Relaxed structures: Pm-3m ErMg(111) on P63/m AcCl3(10-10)

3 cells of ErMg(111) on 2 of AcCl3(10-10), with [11-2] along [1-213]; the film is strained by −0.8% and −4.3% in the plane and +0.9% along its normal. The learned potential PET-MAD placed the film on the substrate, for up to three pairs of terminations. DFT then relaxed up to 6 Å on each side of the interface, with the rest of the substrate held and the rest of the film rigid, and the same atoms of each slab alone.

The interface (12 Ac, 36 Cl, 18 Er and 18 Mg atoms), relaxed in r2SCAN+rVV10:
84
Lattice="4.5523 7.6097 0 -4.5523 7.6097 0 0 0 44.8" pbc="T T F"
Cl 1.136 4.814 6.661
Cl 1.136 12.424 6.661
Cl -3.415 9.417 7.989
Cl 1.137 9.417 7.989
Ac -1.137 3.862 8.347
Ac -1.137 11.472 8.347
Cl -1.137 6.852 8.562
Cl 3.415 6.852 8.562
Cl 1.142 4.593 10.202
Cl 1.142 12.203 10.202
Ac -3.418 7.621 10.397
Ac 1.134 7.621 10.397
Cl -1.135 2.013 10.709
Cl -1.135 9.622 10.709
Cl -1.138 6.41 11.99
Cl 3.414 6.41 11.99
Cl -3.414 8.81 13.134
Cl 1.138 8.81 13.134
Cl 1.138 5.603 14.532
Cl 1.138 13.213 14.532
Ac -1.138 7.61 14.759
Ac 3.414 7.61 14.759
Cl -1.138 2.998 15.104
Cl -1.138 10.607 15.104
Cl -3.414 8.417 16.61
Cl 1.138 8.417 16.61
Ac 1.138 3.805 16.956
Ac 1.138 11.415 16.956
Cl -1.138 5.812 17.182
Cl 3.414 5.812 17.182
Cl -1.138 2.605 18.58
Cl -1.138 10.215 18.58
Cl 1.138 5.005 19.724
Cl 1.138 12.614 19.724
Cl 1.086 1.821 21.234
Cl 1.189 9.433 21.233
Ac -1.137 11.417 21.312
Ac -1.143 3.876 21.379
Cl -1.139 6.893 21.603
Cl 3.412 6.821 21.754
Cl 1.217 4.548 23.172
Cl 1.046 12.188 23.162
Ac 1.137 7.546 23.641
Ac -3.415 7.596 23.649
Cl -1.109 9.694 23.936
Cl -1.163 1.999 24.031
Cl -1.156 6.014 24.638
Cl 3.432 6.291 25.173
Er -0.976 11.147 26.457
Er 3.294 9.04 26.786
Er -1.226 6.357 27.151
Mg 1.893 6.248 27.819
Mg -2.781 8.96 27.789
Mg 1.761 11.438 28.027
Er 0.331 8.784 28.821
Er 0.253 3.859 28.984
Er 0.319 14.047 28.993
Mg -1.194 11.413 29.835
Mg 3.296 8.94 30.012
Mg -1.257 6.358 30.204
Er 1.791 6.365 31.067
Er -2.798 8.915 31.096
Er 1.752 11.439 31.175
Mg 0.205 3.834 32.172
Mg 0.205 8.907 32.172
Mg 0.205 13.98 32.172
Er -1.313 6.371 33.264
Er 3.239 8.907 33.264
Er -1.313 11.444 33.264
Mg 1.692 6.37 34.333
Mg -2.86 8.907 34.333
Mg 1.692 11.444 34.333
Er 0.143 3.833 35.51
Er 0.143 8.906 35.51
Er 0.143 13.98 35.51
Mg -1.393 6.369 36.699
Mg 3.16 8.905 36.699
Mg -1.393 11.442 36.699
Er 1.612 6.368 37.562
Er -2.941 8.904 37.562
Er 1.612 11.441 37.562
Mg 0.046 3.832 38.625
Mg 0.047 8.905 38.625
Mg 0.046 13.978 38.625

The strained slab of Pm-3m ErMg(111) alone (18 Er and 18 Mg atoms), relaxed in r2SCAN+rVV10:
36
Lattice="4.5523 7.6097 0 -4.5523 7.6097 0 0 0 25.6" pbc="T T F"
Er -1.253 6.431 6.992
Er 3.313 9.02 6.991
Er -1.176 11.523 6.984
Mg 1.803 6.447 8.024
Mg -2.748 9 8.043
Mg 1.805 11.526 8.123
Er 0.25 3.923 9.065
Er 0.226 8.966 9.06
Er 0.22 14.085 9.058
Mg -1.333 6.44 10.184
Mg 3.225 9.01 10.183
Mg -1.306 11.525 10.177
Er 1.683 6.457 11.283
Er -2.87 8.992 11.29
Er 1.677 11.529 11.317
Mg 0.119 3.92 12.334
Mg 0.119 8.993 12.334
Mg 0.119 14.066 12.334
Er -1.399 6.456 13.426
Er 3.153 8.993 13.426
Er -1.399 11.529 13.426
Mg 1.606 6.456 14.495
Mg -2.946 8.993 14.495
Mg 1.606 11.529 14.495
Er 0.057 3.919 15.672
Er 0.057 8.992 15.672
Er 0.057 14.066 15.672
Mg -1.479 6.455 16.861
Mg 3.074 8.991 16.861
Mg -1.479 11.528 16.861
Er 1.526 6.454 17.724
Er -3.027 8.99 17.724
Er 1.526 11.527 17.724
Mg -0.039 3.918 18.787
Mg -0.039 8.991 18.787
Mg -0.039 14.064 18.787

The interface (12 Ac, 36 Cl, 18 Er and 18 Mg atoms), relaxed in r2SCAN+rVV10:
84
Lattice="4.5523 7.6097 0 -4.5523 7.6097 0 0 0 44.8" pbc="T T F"
Cl 1.136 4.814 6.613
Cl 1.136 12.424 6.613
Cl -3.415 9.417 7.941
Cl 1.137 9.417 7.941
Ac -1.137 3.862 8.299
Ac -1.137 11.472 8.299
Cl -1.137 6.852 8.513
Cl 3.415 6.852 8.513
Cl 1.142 4.593 10.154
Cl 1.142 12.203 10.154
Ac -3.418 7.621 10.349
Ac 1.134 7.621 10.349
Cl -1.135 2.013 10.661
Cl -1.135 9.622 10.661
Cl -1.138 6.41 11.942
Cl 3.414 6.41 11.942
Cl -3.414 8.81 13.086
Cl 1.138 8.81 13.086
Cl 1.138 5.603 14.484
Cl 1.138 13.213 14.484
Ac -1.138 7.61 14.711
Ac 3.414 7.61 14.711
Cl -1.138 2.998 15.056
Cl -1.138 10.607 15.056
Cl -3.414 8.417 16.562
Cl 1.138 8.417 16.562
Ac 1.138 3.805 16.907
Ac 1.138 11.415 16.907
Cl -1.138 5.812 17.134
Cl 3.414 5.812 17.134
Cl -1.138 2.605 18.532
Cl -1.138 10.215 18.532
Cl 1.138 5.005 19.676
Cl 1.138 12.614 19.676
Cl -3.416 9.406 21.141
Cl 1.138 9.428 21.072
Ac -1.14 3.816 21.292
Ac -1.141 11.407 21.302
Cl -1.195 6.804 21.656
Cl 3.477 6.808 21.652
Cl 1.149 4.567 23.122
Cl 1.111 12.193 23.165
Ac 1.133 7.554 23.412
Ac -3.4 7.61 23.625
Cl -1.146 2.041 23.795
Cl -1.142 9.601 23.847
Cl -1.133 6.169 25.014
Cl 3.361 6.331 24.97
Mg -0.346 2.453 26.475
Mg 0.072 12.368 26.602
Mg 0.029 7.768 26.726
Er 2.989 7.328 27.49
Er -1.531 5.194 27.649
Er -1.913 10.123 27.657
Mg 1.399 10.057 28.209
Mg -3.228 7.53 28.524
Mg 1.346 5.082 28.642
Er -0.298 2.506 29.613
Er -0.13 12.52 29.602
Er -0.248 7.642 29.736
Mg 2.799 7.506 30.707
Mg -1.752 5.056 30.802
Mg -1.847 10.132 30.802
Er 1.215 5.032 31.801
Er -3.338 7.569 31.801
Er 1.215 10.105 31.801
Mg -0.303 2.496 32.892
Mg -0.303 7.569 32.892
Mg -0.303 12.642 32.892
Er -1.853 5.033 33.983
Er 2.699 7.569 33.983
Er -1.853 10.106 33.983
Mg 1.157 5.034 35.141
Mg -3.395 7.571 35.141
Mg 1.157 10.107 35.141
Er -0.387 2.494 36.274
Er -0.387 7.567 36.274
Er -0.387 12.64 36.274
Mg -1.935 5.033 37.264
Mg 2.618 7.569 37.264
Mg -1.935 10.106 37.264
Er 1.07 5.032 38.4
Er -3.482 7.568 38.4
Er 1.07 10.105 38.4

The strained slab of Pm-3m ErMg(111) alone (18 Er and 18 Mg atoms), relaxed in r2SCAN+rVV10:
36
Lattice="4.5523 7.6097 0 -4.5523 7.6097 0 0 0 25.6" pbc="T T F"
Mg -0.159 2.528 6.87
Mg -0.159 7.602 6.87
Mg -0.159 12.675 6.87
Er -1.723 5.065 8.058
Er 2.83 7.602 8.058
Er -1.723 10.138 8.058
Mg 1.294 5.065 8.8
Mg -3.259 7.602 8.8
Mg 1.294 10.138 8.8
Er -0.244 2.529 9.995
Er -0.244 7.602 9.995
Er -0.244 12.675 9.995
Mg -1.791 5.066 11.182
Mg 2.761 7.603 11.182
Mg -1.791 10.139 11.182
Er 1.208 5.067 12.181
Er -3.344 7.603 12.181
Er 1.208 10.14 12.181
Mg -0.309 2.53 13.273
Mg -0.309 7.603 13.273
Mg -0.309 12.676 13.273
Er -1.859 5.067 14.363
Er 2.693 7.603 14.363
Er -1.859 10.14 14.363
Mg 1.151 5.068 15.521
Mg -3.401 7.605 15.521
Mg 1.151 10.141 15.521
Er -0.394 2.528 16.655
Er -0.394 7.602 16.655
Er -0.394 12.675 16.655
Mg -1.941 5.067 17.645
Mg 2.611 7.603 17.645
Mg -1.941 10.14 17.645
Er 1.064 5.066 18.78
Er -3.489 7.603 18.78
Er 1.064 10.139 18.78
